Relaxed structures: amorphous Ti66W22Nb12 oxide

A learned potential made each cell by melting and quenching, and DFT then relaxed it at 0 K.

A cell of the glass, with its volume free (Nb4O71Ti20W7), relaxed in r2SCAN+rVV10:
102
Lattice="10.9113 0 0 0 10.9113 0 0 0 10.9113" pbc="T T T"
Nb 0.726 1.19 0.114
W 2.1 6.372 0.232
O 0.396 3.02 0.331
O 3.521 5.26 0.419
Ti 5.153 2.504 0.463
O 6.288 6.586 0.54
O 2.643 9.969 0.464
O 8.091 9.456 0.551
Ti 10.312 4.474 0.694
O 6.982 2.386 0.819
O 0.097 10.46 1.009
Nb 4.418 9.956 1.115
Ti 1.267 8.959 1.25
O 5.015 0.698 1.26
O 0.792 5.593 1.297
O 2.089 1.499 1.491
O 5.951 8.66 1.713
O 8.951 4.107 1.837
O 2.533 7.504 1.79
Ti 9.241 9.878 1.769
O 9.08 0.895 1.921
O 4.193 3.119 1.883
O 10.379 8.19 2.075
W 7.803 2.104 2.437
O 5.075 5.496 2.361
W 6.036 6.973 2.524
O 3.81 9.557 2.835
Nb 2.652 2.445 3.005
O 7.617 6.487 3.208
O 6.762 1.049 3.268
O 0.96 3.229 3.296
O 6.811 3.756 3.271
O 8.361 9.51 3.344
O 1.309 9.104 3.445
O 2.964 4.474 3.628
Ti 10.899 7.315 3.648
Ti 5.027 4.126 3.715
Ti 8.563 4.728 3.736
Ti 3.063 8.12 3.768
O 8.997 2.712 3.924
O 10.393 5.482 3.916
O 4.888 7.51 3.87
O 2.555 0.911 4.194
O 4.437 2.47 4.249
O 1.693 6.642 4.331
O 10.86 0.472 4.469
Nb 1.362 4.599 4.693
O 9.842 8.104 4.813
Ti 1.418 10.449 4.76
W 8.375 9.334 5.206
Ti 9.778 1.798 5.303
O 5.012 5.067 5.268
O 3.116 9.101 5.287
O 8.111 4.719 5.397
O 6.637 8.872 5.359
O 8.546 0.133 5.528
O 4.833 0.194 5.506
O 0.04 3.167 5.627
O 2.433 3.259 5.747
Ti 3.848 1.657 5.822
Ti 4.918 9.389 6.012
O 0.77 9.675 6.385
O 8.614 2.44 6.66
O 2.217 0.888 6.825
O 1.05 5.188 6.752
Ti 5.034 5.82 6.924
O 4.486 7.589 6.964
O 8.77 8.77 6.954
O 4.793 2.506 7.139
Ti 1.186 2.663 7.166
Ti 8.067 4.25 7.248
O 10.684 1.149 7.365
O 6.586 5.212 7.532
O 9.276 5.519 7.564
O 5.089 9.864 7.73
W 1.26 10.452 7.96
O 10.747 3.458 8.31
W 0.075 5.35 8.327
O 0.004 7.233 8.255
O 7.982 0.34 8.442
O 2.414 3.149 8.42
O 4.116 5.177 8.372
O 2.582 9.37 8.426
W 9.05 1.676 8.486
Ti 9.584 8.409 8.507
Ti 4.175 3.173 8.706
Ti 4.425 8.49 8.737
O 8.05 3.155 8.894
O 10.715 9.843 8.907
O 5.825 7.234 9.123
O 1.563 0.835 9.427
O 1.505 5.534 9.576
O 8.303 7.829 9.6
O 4.259 1.832 9.949
O 9.937 5.227 10.049
O 3.514 7.301 10.037
O 9.913 1.29 10.068
Ti 4.924 5.826 10.107
O 5.398 4.029 10.166
O 5.326 9.364 10.287
Ti 6.836 8.228 10.619
O 1.001 7.928 10.739

A cell of the glass, with its volume free (Nb4O68Ti20W6), relaxed in r2SCAN+rVV10:
98
Lattice="10.7903 0 0 0 10.7903 0 0 0 10.7903" pbc="T T T"
Ti 3.168 3.759 0.023
Ti 6.56 6.936 0.238
O 0.111 9.358 0.295
O 8.032 0.103 0.353
Ti 7.563 1.965 0.353
O 2.164 7.491 0.561
O 10.176 5.189 0.714
W 0.407 0.222 0.841
O 5.393 10.434 0.768
O 6.148 3.019 0.934
O 9.006 3.051 0.853
Nb 0.275 6.966 0.897
Ti 3.802 0.638 0.977
O 3.635 5.217 1.087
O 7.324 5.602 1.15
O 7.305 8.392 1.143
O 4.935 7.491 1.347
O 2.027 0.284 1.612
W 6.963 10.077 1.662
O 2.306 3.076 1.853
Ti 8.659 4.611 1.887
W 3.349 6.885 1.859
O 9.873 7.659 2.027
O 10.132 0.747 2.145
O 7.145 1.209 2.282
O 1.302 6.048 2.357
O 4.332 1.486 2.54
Ti 5.938 2.617 2.723
O 2.823 8.356 2.983
O 8.356 9.836 3.146
O 7.721 3.588 3.185
O 9.777 4.939 3.347
O 5.962 10.043 3.297
Nb 2.832 2.764 3.544
O 3.807 6.101 3.585
O 0.348 9.707 3.6
O 4.672 3.609 3.767
O 10.655 2.622 3.909
Ti 9.482 8.509 3.865
Ti 10.521 0.805 4.115
Ti 0.656 5.509 4.099
O 1.835 1.168 4.294
O 2.026 4.246 4.342
Ti 7.108 0.189 4.414
O 8.405 7.14 4.449
O 0.197 7.319 4.374
Ti 1.634 8.574 4.354
O 8.743 1.333 4.594
O 6.197 1.81 4.553
Nb 9.051 3.35 4.728
O 6.025 6.349 4.763
W 4.335 6.368 5.32
O 2.245 6.767 5.418
O 4.484 8.241 5.531
O 9.486 9.315 5.545
O 3.56 2.167 5.646
O 7.692 4.517 5.622
O 10.514 4.608 5.599
Ti 5.166 2.934 5.672
Ti 7.656 6.336 5.824
O 1.841 9.604 5.817
O 0.079 0.587 5.983
O 6.692 10.254 5.996
O 4.73 4.706 6.22
Nb 2.064 0.95 6.3
O 9.201 2.858 6.699
Ti 5.67 8.959 6.765
Ti 10.633 9.679 6.894
O 6.706 7.544 6.991
O 6.217 2.447 7.071
O 1.343 2.505 7.149
O 3.589 0.252 7.245
O 0.299 7.882 7.244
Ti 0.117 3.832 7.26
O 9.01 6.358 7.278
O 3.856 6.556 7.309
Ti 1.898 6.832 7.278
O 1.23 5.265 7.701
Ti 7.631 3.239 7.831
O 1.332 10.56 8.045
O 6.79 4.803 8.206
O 9.317 9.327 8.265
Ti 5.045 5.415 8.375
O 4.815 9.243 8.372
W 9.375 7.529 8.589
O 2.384 8.122 8.636
W 3.025 9.785 8.603
O 9.881 3.894 8.888
O 4.044 4.261 9.258
O 7.631 2.263 9.375
O 5.39 6.577 9.717
O 10.685 6.985 9.71
O 7.992 7.297 9.694
O 1.486 4.021 10.242
O 3.06 10.261 10.285
O 0.191 1.57 10.43
Ti 10.567 3.531 10.471
O 3.753 1.999 10.67

A cell of the glass, with its volume free (Nb4O71Ti20W7), relaxed in r2SCAN+rVV10:
102
Lattice="11.0183 0 0 0 11.0183 0 0 0 11.0183" pbc="T T T"
O 9.745 8.046 0.01
O 9.53 0.931 0.115
O 0.127 6.15 0.445
O 2.69 0.698 0.485
O 6.007 5.261 0.64
O 2.728 6.326 0.711
O 8.723 3.305 0.943
Ti 1.482 10.497 0.872
O 7.051 8.034 1.001
O 2.476 3.836 1.224
O 2.328 8.9 1.246
Ti 4.233 4.906 1.279
O 8.997 9.862 1.361
W 1.09 5.038 1.504
Ti 3.504 1.933 1.625
O 8.496 5.981 1.619
Ti 8.936 7.833 1.791
Nb 9.001 0.744 2.044
O 7.273 1.343 2.096
O 0.337 11.013 2.217
O 4.737 3.413 2.283
O 10.75 4.336 2.418
Ti 8.768 4.398 2.37
Nb 2.919 7.571 2.424
O 4.697 0.93 2.532
O 4.307 6.119 2.594
O 2.153 1.835 2.83
O 10.49 7.275 2.784
O 1.709 5.988 2.904
O 4.618 8.572 2.905
O 9.985 2.02 3.024
Ti 5.929 2.089 3.183
O 7.224 3.814 3.402
O 8.366 8.283 3.474
Ti 0.64 1.33 3.597
O 2.111 8.382 3.931
O 8.758 10.941 3.88
O 6.624 6.52 4.088
O 9.021 5.415 4.31
W 5.616 7.95 4.309
W 10.088 6.955 4.572
O 6.507 1.37 4.75
O 10.522 8.94 4.834
O 3.995 2.573 4.852
Ti 8.653 9.495 4.871
O 0.854 0.176 5.03
O 1.106 2.678 5.005
Ti 7.249 4.809 5
O 6.591 9.249 5.017
Ti 1.365 9.415 5.249
O 2.812 5.03 5.292
O 0.436 6.326 5.359
O 4.477 7.397 5.551
O 5.575 4.896 5.742
W 2.716 3.252 5.805
Ti 7.909 1.396 5.91
O 7.859 3.311 5.937
O 3.221 10.211 5.863
O 9.788 1.718 5.952
O 8.921 7.532 6.009
Ti 4.1 5.654 6.456
O 8.313 10.521 6.482
O 2.489 1.509 6.866
Nb 0.32 1.73 6.885
O 1.319 8.673 6.886
O 7.682 5.403 7.062
O 1.044 3.6 7.199
W 3.728 0.053 7.348
O 3.671 3.938 7.353
O 5.417 10.392 7.521
O 7.32 1.615 7.623
O 0.321 0.02 7.69
Ti 8.393 6.878 7.711
O 7.236 8.362 7.805
Ti 7.46 3.528 7.859
Ti 7.23 10.106 7.926
O 3.747 6.574 8.02
O 4.533 1.6 8.28
Ti 0.922 9.527 8.448
O 9.971 6.144 8.471
O 2.818 10.271 8.617
O 10.717 2.273 8.714
O 5.912 3.877 8.728
O 10.274 8.729 8.809
Ti 0.997 3.712 9.068
O 8.579 3.604 9.219
W 4.321 3.101 9.318
O 1.403 5.537 9.327
O 2.448 2.787 9.437
O 8.1 10.301 9.526
O 7.542 6.56 9.563
O 1.641 7.949 9.556
Ti 3.074 6.525 9.66
Nb 10.96 7.044 9.747
O 3.906 4.857 10.115
O 4.814 7.458 10.332
Ti 9.631 2.719 10.44
O 0.435 10.285 10.399
Ti 9.557 9.939 10.525
O 0.122 3.647 10.821
O 4.668 2.427 10.912
W 6.394 6.837 10.88

A cell of the glass, with its volume free (Nb2O68Ti21W7), relaxed in r2SCAN+rVV10:
98
Lattice="10.7664 0 0 0 10.7664 0 0 0 10.7664" pbc="T T T"
O 7.913 1.538 0.107
O 5.056 8.851 0.283
Nb 4.134 7.249 0.572
Nb 9.334 8.363 0.593
O 2.049 4.626 0.744
O 9.44 10.378 0.724
Ti 2.137 1.113 0.859
Ti 0.787 6.034 0.963
O 2.429 7.036 1.231
O 3.883 0.286 1.334
Ti 3.592 3.692 1.439
O 4.638 5.309 1.408
O 9.457 6.491 1.409
O 7.716 8.577 1.64
O 5.165 2.546 1.701
O 1.091 10.737 1.687
W 8.81 0.832 1.926
O 9.614 2.334 1.957
O 2.37 2.37 2.249
O 10.578 8.497 2.276
W 5.115 0.895 2.55
O 7.033 0.877 2.53
O 5.012 7.448 2.523
O 0.736 5.879 2.86
Ti 6.763 8.355 3.17
Ti 0.699 9.793 3.177
O 5.222 9.831 3.156
Ti 4.705 5.63 3.343
Ti 9.662 6.699 3.332
O 2.362 9.025 3.295
O 9.617 0.033 3.395
O 3.41 4.251 3.406
O 7.666 6.828 3.608
O 4.33 1.52 3.999
Ti 3.927 8.571 3.962
O 1.587 0.813 4.126
Ti 2.483 2.435 4.18
O 3.367 6.692 4.202
O 9.367 5.18 4.264
O 7.585 9.491 4.32
O 5.972 5.023 4.381
Ti 1.843 5.552 4.376
O 9.735 8.022 4.642
O 1.336 3.76 4.797
Ti 7.73 5.35 5.065
O 5.499 8.133 5.082
Ti 9.069 9.901 5.154
O 0.464 9.759 5.264
O 0.904 6.588 5.437
O 3.525 9.676 5.562
Ti 2.032 0.058 5.795
O 7.941 3.515 5.826
O 8.637 0.756 5.943
O 2.636 1.935 6.027
O 2.882 5.031 6.225
O 6.057 10.613 6.222
O 10.532 2.56 6.325
Ti 0.055 7.945 6.334
O 7.985 6.393 6.465
W 5.263 9.175 6.66
W 8.864 2.352 6.841
Ti 1.581 3.498 6.845
O 9.141 8.992 6.858
O 4.045 7.349 7.092
O 1.468 8.508 7.333
O 1.305 0.213 7.448
O 0.39 4.746 7.377
O 5.395 5.016 7.617
W 3.605 5.777 7.728
O 6.531 8.326 7.708
Ti 8.276 7.7 7.906
O 7.188 1.769 8.028
O 10.192 7.023 7.958
O 4.288 9.834 8.151
O 9.008 3.585 8.317
O 9.663 1.039 8.439
O 1.186 2.451 8.383
O 2.898 4.017 8.457
Ti 9.902 5.152 8.618
O 2.204 6.366 8.776
W 0.52 0.678 9.02
O 7.948 5.946 9.017
Ti 6.263 5.317 9.141
Ti 1.341 8.045 9.09
O 0.342 9.697 9.512
W 6.664 1.938 9.706
O 4.773 6.296 9.72
O 8.543 8.355 9.695
O 2.507 0.293 9.899
O 5.37 0.775 9.945
Ti 1.737 3.543 9.863
Ti 4.018 10.023 9.908
O 6.178 3.679 9.987
O 2.913 8.449 10.005
O 0.131 4.788 10.113
O 0.25 7.41 10.548
O 0.692 1.874 10.593
O 3.211 2.689 10.678

A cell of the glass, with its volume free (Nb4O71Ti20W7), relaxed in r2SCAN+rVV10:
102
Lattice="11.0559 0 0 0 11.0559 0 0 0 11.0559" pbc="T T T"
O 2.938 8.927 0.03
O 6.63 4.81 0.077
O 9.805 3.376 0.329
O 10.61 6.333 0.379
Ti 7.139 9.181 0.445
O 2.235 0.548 0.496
O 1.53 3.769 0.522
O 0.32 9.566 0.559
O 7.351 2.366 0.76
O 6.281 10.78 0.908
O 8.764 9.972 1.105
Ti 5.867 1.391 1.173
Ti 4.133 8.346 1.267
Nb 0.073 3.068 1.537
O 10.384 1.117 1.681
O 6.135 8.24 1.651
W 10.373 10.37 1.839
W 2.696 0.383 2.209
O 4.262 1.733 2.182
O 3.881 10.063 2.195
O 3.099 7.395 2.317
O 8.089 5.915 2.434
O 1.543 2.084 2.59
O 1.242 10.543 2.726
O 10.551 4.179 2.84
O 5.242 5.737 3.01
O 6.531 1.576 3.13
O 2.383 4.552 3.162
Ti 3.507 5.975 3.407
Ti 6.747 6.801 3.396
O 10.031 9.614 3.441
Ti 8.966 4.996 3.693
Ti 2.285 2.991 4.025
O 3.099 1.028 4.148
O 8.434 3.302 4.146
O 7.654 8.352 4.094
Ti 5.031 1.567 4.159
O 7.683 10.807 4.422
O 9.792 0.929 4.588
O 5.314 7.85 4.608
Ti 7.911 1.675 4.675
O 10.077 6.177 4.663
O 7.411 5.755 4.816
O 5.051 10.789 4.83
O 3.997 3.241 4.872
O 3.198 6.301 5.143
Nb 6.426 9.375 5.148
Ti 9.282 10.057 5.21
O 1.039 2.846 5.366
O 6.21 2.075 5.516
O 1.304 10.952 5.473
Ti 0.129 1.155 5.738
Ti 3.125 10.775 5.672
O 10.19 8.495 5.843
O 3.105 8.974 5.904
Ti 4.141 7.544 6.164
W 10.253 6.776 6.363
Ti 4.067 4.14 6.539
O 5.187 5.603 6.455
O 7.856 9.609 6.503
O 8.263 1.492 6.71
Ti 7.042 5.657 6.734
O 1.048 6.841 6.719
O 10.421 4.83 6.792
O 10.184 10.819 6.779
O 7.452 4.02 6.932
O 5.648 8.836 6.932
O 3.477 0.749 7.032
O 8.555 6.76 7.069
O 2.434 4.388 7.241
Ti 0.632 3.734 7.268
O 10.977 1.97 7.446
Ti 6.792 2.281 7.376
O 4.788 2.869 7.614
O 3.58 7.202 7.938
O 5.923 0.538 8.106
Ti 6.729 9.923 8.189
Nb 1.799 7.243 8.44
W 9.841 0.631 8.474
O 6.354 6.144 8.63
O 10.598 7.117 8.658
O 8.487 10.525 8.826
W 4.066 1.321 8.895
O 1.427 8.995 8.867
O 6.854 2.943 9.128
O 0.528 3.982 9.064
O 2.705 2.43 9.219
O 3.255 10.856 9.346
O 9.162 2.041 9.375
O 0.115 0.12 9.503
O 8.776 5.089 9.667
O 4.094 4.554 9.771
O 6.334 9.256 9.794
Ti 2.081 4.189 9.928
O 1.931 6.071 9.854
W 5.454 5.656 10.087
W 9.582 6.639 10.108
Ti 1.767 10.048 10.33
Nb 8.069 3.375 10.438
O 4.96 1.589 10.464
O 8.337 7.811 10.667
O 4.747 7.019 10.969

A cell of the glass, with its volume free (Nb4O68Ti20W6), relaxed in r2SCAN+rVV10:
98
Lattice="10.683 0 0 0 10.683 0 0 0 10.683" pbc="T T T"
O 6.133 3.649 0.207
W 3.426 7.176 0.187
O 0.67 2.175 0.312
O 8.426 1.807 0.387
O 4.685 5.58 0.428
O 4.589 8.454 0.389
O 10.327 10.584 0.56
Ti 7.895 3.447 0.874
Ti 4.188 3.759 0.854
O 7.307 8.959 1.149
O 9.845 4.048 1.22
Ti 1.027 0.701 1.612
O 8.672 6.618 1.741
O 2.941 6.809 1.919
O 2.802 1.292 2.113
O 5.115 2.678 2.123
O 3.032 4.201 2.244
O 1.612 9.541 2.223
O 7.741 3.914 2.617
Ti 9.538 5.232 2.626
O 0.597 5.666 2.553
Ti 7.815 8.167 2.657
O 6.2 7.145 2.965
O 0.096 0.844 3.055
W 4.206 1.555 3.218
Ti 2.333 5.605 3.153
O 9.73 8.521 3.166
O 4.722 10.509 3.342
W 0.74 8.871 3.639
O 7.378 9.634 3.836
O 6.106 1.673 4.213
O 8.814 1.916 4.303
O 0.64 2.914 4.285
Ti 7.481 2.969 4.276
O 3.91 6.432 4.344
O 1.64 7.465 4.263
O 9.395 4.818 4.433
O 3.475 2.288 4.666
Nb 5.801 6.594 4.673
O 7.943 7.131 4.659
O 6.044 4.733 4.8
O 0.815 10.036 4.948
Nb 6.125 10.43 4.881
Ti 10.625 1.227 4.979
O 1.773 5.101 5.002
Ti 0.159 4.184 5.35
O 5.495 8.556 5.562
O 4.308 0.076 5.905
Ti 2.775 6.454 5.929
O 1.571 1.323 6.146
O 9.581 0.254 6.206
O 7.599 3.335 6.171
O 10.189 7.126 6.239
O 10.107 2.696 6.412
O 6.892 0.424 6.473
W 8.367 7.194 6.455
Nb 3.249 1.714 6.667
O 5.019 2.77 6.701
O 4.081 5.442 6.666
O 6.733 6.268 6.689
O 2.972 8.141 6.67
Ti 5.843 4.282 6.85
O 8.014 8.868 6.751
Ti 4.336 9.225 6.993
O 9.757 4.949 7.239
Ti 8.381 10.668 7.428
O 1.658 5.79 7.502
W 8.827 3.389 7.612
O 2.671 3.194 7.75
Ti 0.066 6.571 8.066
O 3.536 0.421 8.183
O 7.296 4.24 8.33
O 8.538 1.681 8.377
Ti 3.084 4.849 8.431
O 8.813 6.981 8.405
O 0.602 8.323 8.401
O 5.336 8.897 8.46
O 4.96 4.578 8.669
O 10.461 10.675 8.834
O 3.509 6.688 9.135
O 10.104 3.269 9.196
O 7.801 9.906 9.196
O 10.52 5.824 9.83
Ti 6.228 5.225 9.878
Ti 3.641 0.68 9.981
Ti 9.867 1.387 10.017
O 6.837 7.091 10.023
W 0.52 9.31 9.963
Nb 6.36 9.26 10.092
O 2.222 4.583 10.174
Ti 8.705 6.774 10.326
O 5.331 0.136 10.447
O 3.675 2.412 10.404
O 2.039 10.522 10.443
Ti 0.454 4.095 10.506
O 8.071 5.005 10.471
O 1.802 8.05 10.63
O 9.842 8.279 10.594
